Relaxed surfaces of InAs (F-43m)

Miller indices refer to the conventional cell with roughly a = 6.1 Å. A slab's termination, or an adsorbate's site, needn't be the most stable one. Unless it was free, the lattice is the bulk crystal's, which may come from another functional.

A (110) slab (7 As and 7 In atoms), relaxed in r2SCAN+rVV10:
14
Lattice="4.26 0 0 0 6.0245 0 0 0 27.1199" pbc="T T F"
As 2.13 1.629 6.784
In 0 0.337 7.528
In 2.13 2.89 9.117
As 0 4.423 9.26
As 2.13 1.451 11.36
In 0 5.937 11.423
In 2.13 2.903 13.56
As 0 4.429 13.56
In 0 5.937 15.696
As 2.13 1.451 15.76
As 0 4.423 17.86
In 2.13 2.89 18.003
In 0 0.337 19.592
As 2.13 1.629 20.336

A (100) slab (10 As and 10 In atoms), relaxed in r2SCAN+rVV10:
20
Lattice="6.0245 0 0 0 6.0245 0 0 0 29.4013" pbc="T T F"
In 0 0 8.232
As 1.754 1.752 8.436
As 4.27 4.273 8.436
In 3.012 0 10.073
In 0 3.012 10.067
As 4.528 1.501 11.626
As 1.497 4.524 11.626
In 0 0 13.174
In 3.012 3.012 13.15
As 1.514 1.506 14.701
As 4.511 4.518 14.701
In 0 3.012 16.228
In 3.012 0 16.251
As 4.528 1.512 17.776
As 1.497 4.513 17.776
In 0 0 19.334
In 3.012 3.012 19.328
As 1.754 1.26 20.966
As 4.27 4.764 20.966
In 0 3.012 21.169
